Relaxed structures from a DFT study of an O vacancy near the interface of amorphous Al2O3 on amorphous In3GaZn2O8

They can include metastable forms and reference structures, such as a clean host or a free molecule. Learned potentials proposed many of the starting structures, and made any amorphous part.

A periodic cell (Al52Ga10In30O157Zn20, charge +2), relaxed in r2SCAN:
269
Lattice="11 0 0 0 11 0 0 0 26.1985" pbc="T T T"
O 0.301 10.046 0.212
O 7.51 9.463 0.255
In 8.22 3.503 0.416
O 5.524 7.147 0.636
In 2.542 3.742 0.67
Zn 6.893 0.224 0.8
Zn 3.563 0.33 0.772
O 9.185 5.171 1.05
Ga 5.722 5.266 1.064
In 3.443 7.441 1.103
In 9.368 9.085 1.082
O 5.962 3.19 1.167
O 1.288 7.709 1.164
O 3.845 5.208 1.436
In 0.063 6.005 1.441
Zn 0.05 2.405 1.627
O 9.183 2.221 1.709
O 3.266 9.662 1.741
O 3.299 2.021 1.936
Zn 1.33 9.688 1.944
O 1.031 3.958 2.299
O 9.444 7.479 2.429
O 5.842 0.092 2.45
O 0.876 0.765 2.548
O 8.859 10.502 2.574
In 5.335 2.109 2.807
O 6.494 5.618 2.809
Zn 8.436 5.73 2.754
O 3.926 7.267 3.168
Zn 4.156 5.192 3.421
Ga 10.34 0.073 3.489
Ga 2.336 1.503 3.477
Zn 8.898 2.736 3.524
O 0.259 9.42 3.639
In 4.302 9.441 3.56
O 0.568 6.493 3.651
O 7.188 1.963 3.92
O 9.463 4.503 4.05
Ga 10.208 7.734 4.131
In 7.281 10.674 4.128
O 4.729 3.517 4.247
O 6.159 8.9 4.238
O 3.528 0.332 4.311
Zn 2.315 7.102 4.287
In 0.67 4.422 4.355
O 10.108 1.511 4.57
In 6.418 6.87 4.64
O 2.677 5.272 4.824
O 1.809 2.551 4.91
O 8.557 7.109 5.028
O 2.973 8.669 5.262
Zn 1.216 9.468 5.354
O 8.884 10.148 5.539
In 6.399 2.873 5.616
O 6.883 4.977 5.782
O 10.868 8.1 5.932
O 6.359 0.465 5.95
Zn 4.345 0.494 6.051
In 3.254 3.82 6.102
In 9.003 5.007 6.085
In 9.276 1.026 6.418
O 0.156 4.807 6.393
O 5.261 6.934 6.398
Zn 1.276 1.561 6.552
O 4.638 2.36 6.657
O 8.257 2.927 6.695
In 8.875 8.398 6.821
O 1.26 10.636 6.841
Zn 0.396 6.577 7.109
In 3.892 8.241 7.136
Zn 5.999 5.479 7.469
O 10.718 1.832 7.628
O 4.338 10.297 7.645
O 2.259 2.816 7.75
O 9.387 6.448 7.671
In 6.492 10.73 7.937
O 4.209 4.753 7.966
O 1.75 7.784 7.993
O 7.181 8.734 7.971
Ga 0.928 9.507 8.205
O 8.418 0.523 8.283
In 4.202 2.622 8.723
In 7.951 2.719 8.774
O 10.21 9.239 8.906
O 6.081 1.694 8.958
In 0.536 3.154 8.984
O 7.039 4.706 9.028
O 4.367 7.963 9.219
Zn 8.81 5.668 9.355
O 9.621 3.881 9.66
In 3.942 5.588 9.818
O 1.835 9.819 9.85
In 3.986 10.112 9.834
In 6.556 8.063 9.873
In 9.572 0.097 9.955
Zn 1.901 7.802 10.031
O 3.461 1.189 10.065
O 6.083 10.157 10.219
O 1.998 4.041 10.302
O 0.006 1.519 10.42
O 8.401 7.262 10.41
Ga 9.971 8.149 10.545
O 4.689 3.667 10.64
Zn 1.676 0.662 10.656
O 0.275 6.896 10.671
Zn 6.244 1.171 10.836
O 8.173 1.542 10.759
O 5.665 6.35 10.921
Zn 6.493 4.569 11.026
O 2.89 6.684 11.232
Ga 3.171 2.967 11.558
O 9.925 9.701 11.601
In 9.391 2.895 11.65
In 1.294 5.387 11.869
O 3.864 9.51 12.004
O 2.268 1.511 12.338
O 7.847 4.238 12.316
In 4.602 7.419 12.354
O 10.995 3.722 12.484
O 5.45 1.214 12.569
O 6.424 8.473 12.75
O 2.904 4.272 12.841
Zn 5.584 10.296 12.757
O 10.182 0.995 13.348
Ga 10.463 10.052 13.372
Ga 0.973 1.588 13.584
In 2.57 9.417 13.616
O 0.61 8.548 13.683
O 0.684 5.76 13.884
O 3.468 7.505 14.013
Ga 5.904 2.026 14.138
O 5.675 3.885 14.073
Al 7.515 4.213 14.08
Al 10.921 4.23 14.157
O 7.716 2.404 14.419
Zn 3.878 4.565 14.37
O 1.288 10.927 14.443
In 7.071 8.602 14.672
O 6.224 10.503 14.672
O 0.86 2.908 14.81
O 9.313 4.537 14.769
Al 0.638 7.187 14.831
O 9.255 9.888 14.792
O 7.212 5.771 15.184
In 9.071 1.106 15.288
O 10.03 7.263 15.65
O 3.024 9.383 15.686
Al 8.887 5.899 15.844
O 5.18 1.626 15.861
O 4.003 5.777 15.922
Al 3.586 7.629 15.867
O 5.56 7.704 15.959
O 1.819 6.88 16.09
Al 1.773 10.506 16.226
Al 6.029 0.109 16.305
O 2.93 3.553 16.3
Al 5.747 5.875 16.349
Al 9.684 8.94 16.266
Al 1.177 2.663 16.585
O 7.993 8.509 16.618
O 10.315 2.066 16.716
Al 2.269 5.216 16.673
O 7.725 0.414 16.796
O 1.996 1.126 16.811
Al 4.476 2.896 16.931
O 0.217 9.696 16.863
O 0.526 4.354 16.985
O 5.716 4.186 17.137
O 8.803 5.117 17.4
O 5.407 9.862 17.39
Al 9.713 3.565 17.464
Al 6.452 8.288 17.51
O 3.755 7.761 17.843
O 7.982 2.875 17.878
O 6.581 6.412 17.933
Al 7.202 4.455 18.098
O 2.511 10.253 18.163
Al 7.836 1.219 18.375
O 4.152 2.035 18.418
O 2.438 5.336 18.423
Al 4.008 9.411 18.356
Al 0.755 9.633 18.642
Al 2.479 1.125 18.683
O 1.353 2.595 18.702
Al 2.631 6.978 18.962
Al 1.032 4.4 19.115
O 1.246 8.017 19.136
O 6.387 0.602 19.165
O 10.15 3.512 19.219
O 6.741 8.553 19.247
O 10.075 9.117 19.242
O 9.268 0.887 19.363
O 10.944 5.776 19.439
O 0.741 0.229 19.519
Al 10.825 1.851 19.533
Al 7.14 6.817 19.692
O 7.452 4.78 19.844
Al 10.589 7.466 19.914
Al 5.006 1.571 19.962
Al 9.359 5.068 20.014
O 8.849 6.843 20.048
O 4.447 9.378 20.135
Al 6.295 10.008 20.307
Al 9.399 10.357 20.267
O 3.281 0.902 20.366
O 3.35 6.795 20.549
O 1.772 4.317 20.886
O 5.848 6.404 20.858
O 5.854 2.861 20.954
O 7.893 10.23 21.073
O 0.404 1.917 21.247
Al 6.048 4.657 21.339
Al 4.747 7.782 21.305
O 5.485 0.396 21.383
Al 0.894 0.2 21.466
O 2.016 9.836 21.53
Al 3.724 10.515 21.48
O 0.086 7.446 21.621
O 9.777 4.644 21.661
Al 2.869 5.51 21.651
O 10.351 10.412 21.726
O 6.089 8.81 21.955
Al 1.311 3.106 22.098
O 4.286 4.586 22.208
Al 6.439 1.697 22.311
Al 1.634 8.17 22.397
Al 0.041 5.773 22.554
O 3.549 8.271 22.591
O 8.104 2.299 22.699
Al 7.477 9.583 22.665
O 7.111 4.867 22.829
O 1.812 6.311 22.811
O 2.704 2.421 23.004
Al 8.746 4.1 23.001
O 0.584 4.056 23.344
O 3.912 10.917 23.294
O 0.953 0.43 23.417
Al 10.376 9.998 23.429
Al 4.074 3.414 23.531
O 8.903 8.901 23.469
O 6.948 0.088 23.564
O 5.522 2.406 23.69
O 9.739 5.889 23.783
Al 2.584 0.865 23.884
O 0.675 8.812 23.862
O 4.92 6.419 24.087
Al 6.473 5.757 24.248
Al 4.064 7.893 24.22
Al 8.487 1.506 24.27
Al 9.162 7.383 24.429
Al 5.337 10.792 24.357
O 9.772 0.314 24.57
O 9.288 3.351 24.613
O 7.469 7.113 24.847
O 5.307 9.086 24.824
Al 0.023 3.83 24.979
O 3.947 3.383 25.314
Al 0.47 0.586 25.372
O 2.74 8.028 25.353
O 2.289 0.595 25.558
Al 5.634 2.588 25.599
O 6.535 4.592 25.581
Al 0.948 8.391 25.628
O 7.403 1.778 25.662
O 5.131 0.76 25.837
O 10.193 7.755 25.804
Al 6.475 8.208 25.84
O 0.408 2.31 25.863
O 0.964 4.933 25.991

A periodic cell (Al52Ga10In30O157Zn20, charge +1, net moment 1 μB), relaxed in r2SCAN:
269
Lattice="11 0 0 0 11 0 0 0 26.1985" pbc="T T T"
O 7.514 9.468 0.242
O 0.306 10.047 0.202
In 8.204 3.512 0.427
O 5.513 7.149 0.617
In 2.539 3.74 0.673
Zn 6.915 0.234 0.805
Zn 3.571 0.331 0.777
O 9.185 5.181 1.03
Ga 5.715 5.269 1.06
In 3.434 7.445 1.103
In 9.369 9.085 1.084
O 5.957 3.188 1.159
O 1.28 7.71 1.154
O 3.84 5.212 1.427
In 0.068 5.997 1.452
Zn 0.043 2.395 1.635
O 9.174 2.227 1.702
O 3.264 9.66 1.734
O 3.291 2.023 1.927
Zn 1.328 9.693 1.946
O 1.023 3.957 2.291
O 5.842 0.101 2.431
O 9.444 7.479 2.422
O 0.87 0.758 2.546
O 8.856 10.513 2.556
Zn 8.435 5.734 2.747
In 5.327 2.111 2.808
O 6.495 5.62 2.789
O 3.915 7.268 3.161
Zn 4.156 5.203 3.42
Ga 10.328 0.062 3.505
Ga 2.331 1.501 3.473
Zn 8.891 2.74 3.524
O 0.568 6.489 3.639
O 0.255 9.415 3.631
In 4.293 9.438 3.565
O 7.181 1.967 3.913
O 9.459 4.51 4.037
Ga 10.207 7.728 4.129
In 7.275 10.678 4.122
O 4.729 3.528 4.235
O 6.165 8.896 4.199
O 3.541 0.342 4.295
Zn 2.311 7.104 4.3
In 0.667 4.418 4.355
O 10.109 1.523 4.557
In 6.42 6.874 4.641
O 2.671 5.273 4.813
O 1.81 2.554 4.902
O 8.558 7.115 5.021
O 2.971 8.678 5.256
Zn 1.209 9.466 5.357
O 8.903 10.157 5.508
In 6.396 2.882 5.612
O 6.88 4.988 5.776
O 6.355 0.455 5.94
O 10.872 8.092 5.922
Zn 4.34 0.497 6.049
In 3.255 3.831 6.103
In 9.002 5.011 6.081
In 9.281 1.033 6.411
O 0.153 4.811 6.386
O 5.253 6.948 6.392
Zn 1.284 1.561 6.549
O 4.637 2.362 6.645
O 8.256 2.933 6.68
In 8.882 8.409 6.819
O 1.244 10.638 6.839
Zn 0.396 6.575 7.12
In 3.882 8.247 7.148
Zn 5.998 5.498 7.469
O 10.72 1.854 7.609
O 2.264 2.816 7.742
O 9.388 6.454 7.663
O 4.328 10.31 7.651
In 6.488 10.737 7.936
O 4.211 4.754 7.957
O 1.747 7.789 7.994
O 7.183 8.745 7.965
Ga 0.925 9.512 8.214
O 8.418 0.533 8.274
In 4.203 2.63 8.716
In 7.947 2.725 8.762
O 6.075 1.696 8.95
O 10.202 9.237 8.904
In 0.538 3.161 8.975
O 7.039 4.71 9.021
O 4.362 7.978 9.232
Zn 8.803 5.675 9.345
O 9.621 3.892 9.649
In 3.95 5.587 9.819
In 3.983 10.13 9.843
In 6.556 8.072 9.872
O 1.831 9.825 9.858
In 9.553 0.093 9.961
Zn 1.913 7.799 10.034
O 3.445 1.223 10.088
O 6.083 10.173 10.231
O 2.005 4.026 10.3
O 10.988 1.526 10.413
O 8.4 7.26 10.411
Ga 9.974 8.141 10.539
O 4.702 3.666 10.642
Zn 1.651 0.654 10.668
O 0.284 6.893 10.678
Zn 6.239 1.187 10.835
O 8.165 1.551 10.761
O 5.669 6.351 10.924
Zn 6.502 4.576 11.026
O 2.895 6.677 11.245
Ga 3.181 2.926 11.538
In 9.395 2.915 11.621
O 9.917 9.691 11.605
In 1.305 5.37 11.861
O 3.869 9.52 12.014
O 7.853 4.243 12.328
In 4.605 7.435 12.346
O 2.259 1.484 12.351
O 10.997 3.713 12.488
O 5.445 1.224 12.576
O 6.434 8.479 12.749
Zn 5.601 10.302 12.742
O 2.899 4.228 12.838
O 10.187 0.972 13.37
Ga 10.451 10.034 13.368
Ga 0.975 1.576 13.601
In 2.575 9.43 13.624
O 0.615 8.553 13.707
O 0.699 5.75 13.89
O 3.472 7.508 14.018
Ga 5.904 2.028 14.145
O 5.684 3.888 14.092
Al 7.524 4.207 14.087
Al 10.926 4.224 14.154
Zn 3.894 4.595 14.329
O 7.715 2.402 14.441
O 1.306 10.932 14.478
In 7.087 8.607 14.668
O 6.229 10.504 14.674
O 0.854 2.902 14.825
O 9.325 4.531 14.786
Al 0.65 7.18 14.834
O 9.252 9.872 14.799
O 7.222 5.758 15.199
In 9.078 1.097 15.289
O 10.044 7.252 15.663
O 3.031 9.377 15.705
O 5.181 1.622 15.872
O 4.008 5.766 15.916
Al 8.895 5.895 15.855
Al 3.593 7.625 15.864
O 5.567 7.696 15.962
O 1.827 6.871 16.099
Al 1.778 10.502 16.236
Al 6.033 0.105 16.305
O 2.923 3.541 16.323
Al 5.752 5.867 16.347
Al 9.692 8.929 16.27
Al 1.18 2.658 16.595
O 8.003 8.497 16.629
O 10.317 2.056 16.733
Al 2.283 5.208 16.675
O 7.729 0.407 16.801
O 1.996 1.12 16.835
Al 4.474 2.891 16.937
O 0.219 9.69 16.876
O 0.528 4.345 17.014
O 5.712 4.182 17.149
O 8.807 5.113 17.413
O 5.413 9.857 17.392
Al 9.713 3.558 17.467
Al 6.457 8.281 17.507
O 3.763 7.752 17.848
O 7.98 2.872 17.881
O 6.584 6.404 17.937
Al 7.202 4.452 18.101
O 2.514 10.246 18.181
Al 7.837 1.215 18.375
O 4.154 2.031 18.428
O 2.444 5.333 18.427
Al 4.012 9.404 18.352
Al 0.758 9.63 18.65
Al 2.48 1.122 18.693
O 1.355 2.59 18.721
Al 2.634 6.975 18.962
Al 1.028 4.399 19.103
O 1.246 8.01 19.139
O 6.389 0.598 19.168
O 10.145 3.507 19.225
O 6.742 8.548 19.247
O 10.077 9.113 19.253
O 9.266 0.885 19.369
O 10.942 5.774 19.437
O 0.737 0.226 19.528
Al 10.824 1.849 19.537
Al 7.138 6.813 19.692
O 7.451 4.774 19.849
Al 10.588 7.461 19.915
Al 5.008 1.565 19.968
Al 9.358 5.063 20.01
O 8.847 6.838 20.05
O 4.448 9.373 20.134
Al 6.295 10.002 20.305
Al 9.4 10.357 20.272
O 3.278 0.898 20.377
O 3.349 6.794 20.552
O 1.765 4.321 20.887
O 5.845 6.398 20.855
O 5.858 2.852 20.958
O 7.892 10.226 21.072
O 0.397 1.917 21.254
Al 6.049 4.651 21.337
Al 4.747 7.778 21.306
O 5.484 0.388 21.382
Al 0.893 0.201 21.472
O 2.01 9.831 21.527
Al 3.722 10.505 21.483
Al 2.867 5.507 21.65
O 0.085 7.441 21.622
O 9.779 4.644 21.659
O 10.348 10.415 21.732
O 6.092 8.802 21.952
Al 1.306 3.109 22.099
O 4.285 4.58 22.2
Al 6.444 1.685 22.318
Al 1.631 8.17 22.397
Al 0.041 5.772 22.554
O 3.548 8.281 22.587
O 8.106 2.302 22.7
Al 7.473 9.584 22.665
O 7.11 4.869 22.826
O 1.814 6.312 22.811
O 2.7 2.424 23.002
Al 8.747 4.111 23.002
O 0.58 4.058 23.346
O 3.909 10.918 23.293
O 0.959 0.43 23.416
Al 10.373 10 23.435
Al 4.074 3.414 23.527
O 8.9 8.904 23.468
O 6.937 0.087 23.553
O 5.521 2.406 23.685
O 9.728 5.891 23.774
Al 2.587 0.871 23.885
O 0.672 8.813 23.857
O 4.915 6.422 24.059
Al 6.466 5.761 24.243
Al 4.062 7.895 24.217
Al 8.51 1.536 24.277
Al 9.156 7.385 24.427
Al 5.334 10.793 24.357
O 9.775 0.323 24.567
O 9.289 3.356 24.611
O 7.462 7.118 24.839
O 5.306 9.086 24.818
Al 0.024 3.831 24.986
O 3.944 3.384 25.307
O 2.736 8.028 25.345
Al 0.475 0.587 25.376
O 2.294 0.603 25.558
Al 5.63 2.587 25.596
O 6.527 4.596 25.573
Al 0.944 8.391 25.625
O 7.405 1.784 25.654
O 5.13 0.763 25.83
O 10.187 7.764 25.793
Al 6.474 8.215 25.838
O 0.404 2.31 25.863
O 0.966 4.937 25.987

A periodic cell (Al52Ga10In30O157Zn20, charge +1, net moment 1 μB), relaxed in r2SCAN:
269
Lattice="11 0 0 0 11 0 0 0 26.1985" pbc="T T T"
O 7.529 9.483 0.245
O 0.325 10.065 0.202
In 8.219 3.526 0.422
O 5.528 7.158 0.625
In 2.546 3.738 0.67
Zn 3.595 0.334 0.781
Zn 6.942 0.251 0.818
O 9.193 5.199 1.016
Ga 5.721 5.273 1.063
In 3.447 7.448 1.099
In 9.391 9.118 1.074
O 5.97 3.195 1.166
O 1.299 7.727 1.156
O 3.845 5.214 1.428
In 0.07 6.021 1.426
Zn 0.044 2.384 1.635
O 9.173 2.228 1.695
O 3.275 9.663 1.731
O 3.301 2.023 1.933
Zn 1.339 9.718 1.95
O 1.033 3.943 2.279
O 5.852 0.11 2.436
O 9.448 7.498 2.395
O 0.864 0.761 2.565
O 8.857 10.528 2.562
Zn 8.436 5.755 2.728
In 5.332 2.122 2.812
O 6.499 5.626 2.79
O 3.927 7.263 3.163
Zn 4.146 5.2 3.422
Ga 10.318 0.065 3.54
Ga 2.337 1.5 3.474
Zn 8.881 2.733 3.515
O 0.564 6.482 3.609
O 0.26 9.422 3.626
In 4.292 9.434 3.562
O 7.173 1.974 3.932
O 9.45 4.51 3.999
Ga 10.212 7.733 4.094
In 7.266 10.689 4.127
O 4.725 3.535 4.245
O 6.152 8.909 4.241
O 3.546 0.334 4.288
In 0.662 4.404 4.325
Zn 2.299 7.103 4.269
O 10.097 1.539 4.58
In 6.399 6.868 4.635
O 2.657 5.277 4.819
O 1.808 2.547 4.902
O 8.544 7.115 4.98
O 2.945 8.676 5.233
Zn 1.197 9.484 5.371
O 8.926 10.184 5.48
In 6.373 2.867 5.641
O 6.872 4.98 5.781
O 10.862 8.094 5.88
Zn 4.361 0.454 6.034
O 6.392 0.479 5.982
In 8.988 5.006 6.03
In 3.242 3.833 6.107
O 0.127 4.804 6.334
In 9.23 1.05 6.43
O 5.207 6.891 6.371
Zn 1.244 1.553 6.534
O 4.584 2.322 6.625
O 8.227 2.95 6.726
In 8.878 8.428 6.754
O 1.207 10.622 6.88
Zn 0.416 6.562 7.038
In 3.842 8.204 7.112
Zn 5.991 5.479 7.479
O 10.695 1.851 7.603
O 9.414 6.484 7.584
O 4.342 10.255 7.611
O 2.204 2.843 7.728
O 7.179 8.758 7.883
O 4.252 4.675 8.021
O 1.706 7.768 7.955
In 6.458 10.764 8.004
Ga 0.856 9.479 8.244
O 8.386 0.556 8.313
In 4.095 2.518 8.692
In 7.904 2.754 8.809
O 10.12 9.198 8.929
O 6.028 1.72 8.973
In 0.516 3.074 9.024
O 7.101 4.801 9.064
Zn 8.992 5.631 9.201
O 4.329 7.908 9.179
O 9.64 3.862 9.7
In 6.503 7.996 9.703
In 3.937 10.04 9.795
O 3.324 1.042 9.941
In 4.063 5.394 9.94
O 1.763 9.705 9.884
In 9.39 0.052 10.041
Zn 1.929 7.674 9.969
O 6.071 10.023 10.21
O 10.902 1.43 10.449
O 1.949 3.966 10.357
O 8.339 7.108 10.402
Ga 9.914 8.073 10.525
Zn 1.587 0.558 10.653
O 4.62 3.415 10.699
O 0.245 6.842 10.657
O 8.045 1.639 10.811
Zn 6.026 1.895 10.952
O 5.673 6.374 10.966
Zn 7.202 5.265 11.097
O 2.916 6.589 11.214
Ga 3.058 2.934 11.617
O 9.747 9.596 11.623
In 9.415 2.846 11.691
In 1.28 5.367 11.891
O 3.86 9.497 11.963
O 2.229 1.434 12.314
Zn 5.782 10.287 12.259
In 4.581 7.472 12.355
O 0.013 3.662 12.545
O 8 4.308 12.468
O 5.485 1.138 12.595
O 6.431 8.511 12.795
O 2.88 4.241 12.906
Ga 10.392 9.964 13.338
O 10.255 0.88 13.39
Ga 1.013 1.542 13.642
O 0.647 8.607 13.717
In 2.653 9.509 13.653
O 0.624 5.771 13.878
O 3.449 7.548 14.014
Ga 6.003 1.767 14.24
O 5.728 3.682 14.166
Al 7.524 4.108 14.187
Al 10.938 4.207 14.209
O 7.812 2.308 14.422
Zn 3.971 4.418 14.388
O 1.469 10.988 14.556
In 7.049 8.789 14.699
Al 0.668 7.203 14.828
O 9.249 9.852 14.815
O 6.328 10.719 14.772
O 0.893 2.883 14.851
O 9.37 4.447 14.951
O 7.233 5.666 15.253
In 9.15 1.056 15.357
O 10.064 7.253 15.675
O 3.092 9.372 15.752
O 4.042 5.766 15.892
Al 8.906 5.897 15.894
Al 3.619 7.62 15.856
O 5.253 1.629 16.031
O 5.601 7.707 15.958
O 1.85 6.866 16.082
O 2.97 3.545 16.326
Al 9.713 8.922 16.294
Al 1.853 10.512 16.287
Al 5.769 5.874 16.368
Al 6.121 0.147 16.471
Al 1.221 2.656 16.626
O 8.019 8.503 16.637
Al 2.321 5.216 16.671
O 10.371 2.053 16.783
O 7.843 0.382 16.908
O 2.045 1.133 16.898
O 0.248 9.702 16.883
Al 4.507 2.911 17.007
O 0.57 4.353 17.012
O 5.715 4.216 17.222
Al 9.752 3.596 17.441
O 5.455 9.837 17.431
O 8.848 5.166 17.486
Al 6.491 8.271 17.527
O 8.013 2.904 17.86
O 3.79 7.737 17.857
O 6.61 6.425 17.957
Al 7.232 4.479 18.123
O 2.542 10.244 18.208
Al 7.887 1.268 18.433
O 2.475 5.339 18.426
Al 4.033 9.388 18.359
O 4.147 2.081 18.504
Al 2.498 1.137 18.739
Al 0.78 9.645 18.661
O 1.385 2.616 18.75
Al 2.652 6.978 18.972
Al 1.06 4.415 19.113
O 1.269 8.023 19.147
O 6.4 0.637 19.156
O 10.171 3.532 19.216
O 6.778 8.557 19.27
O 10.102 9.135 19.268
O 9.292 0.931 19.438
O 0.763 0.248 19.534
Al 10.851 1.881 19.549
O 10.984 5.793 19.454
Al 7.169 6.828 19.715
O 7.473 4.783 19.873
Al 10.614 7.477 19.926
Al 5.018 1.582 20.003
Al 9.391 5.077 20
O 8.879 6.85 20.059
O 4.473 9.376 20.143
Al 6.317 10.012 20.31
Al 9.426 10.377 20.29
O 3.288 0.898 20.422
O 3.373 6.804 20.561
O 1.795 4.337 20.9
O 5.872 6.41 20.871
O 5.884 2.861 20.982
O 7.913 10.243 21.079
O 0.424 1.934 21.267
Al 6.08 4.661 21.345
Al 4.774 7.787 21.311
O 5.513 0.394 21.387
Al 0.922 0.218 21.48
O 2.023 9.834 21.536
Al 3.74 10.493 21.502
O 0.104 7.457 21.634
O 9.804 4.657 21.657
Al 2.894 5.521 21.663
O 10.375 10.432 21.746
O 6.115 8.812 21.965
Al 1.335 3.124 22.107
O 4.312 4.594 22.212
Al 6.471 1.692 22.331
Al 1.65 8.183 22.404
Al 0.063 5.784 22.554
O 3.575 8.303 22.59
O 8.131 2.312 22.706
Al 7.495 9.597 22.672
O 7.135 4.88 22.837
O 1.838 6.329 22.819
O 2.727 2.44 23.013
Al 8.773 4.123 23.001
O 3.935 10.928 23.304
O 0.988 0.447 23.427
O 0.603 4.073 23.351
Al 10.393 10.01 23.442
Al 4.1 3.427 23.535
O 8.921 8.914 23.475
O 6.961 0.099 23.562
O 5.543 2.412 23.697
O 9.751 5.9 23.779
Al 2.617 0.887 23.894
O 0.695 8.829 23.865
O 4.938 6.437 24.066
Al 6.487 5.772 24.249
Al 4.085 7.911 24.219
Al 8.533 1.548 24.282
Al 9.177 7.393 24.432
Al 5.36 10.803 24.367
O 9.798 0.335 24.573
O 9.31 3.366 24.614
O 5.327 9.097 24.828
O 7.484 7.127 24.85
Al 0.041 3.846 24.987
O 3.963 3.393 25.315
O 2.757 8.04 25.345
Al 0.502 0.603 25.37
O 2.319 0.619 25.567
Al 5.647 2.593 25.604
O 6.538 4.606 25.58
Al 0.967 8.407 25.628
O 7.423 1.795 25.657
O 5.152 0.771 25.84
O 10.211 7.775 25.796
Al 6.493 8.223 25.847
O 0.429 2.325 25.866
O 0.983 4.954 25.985
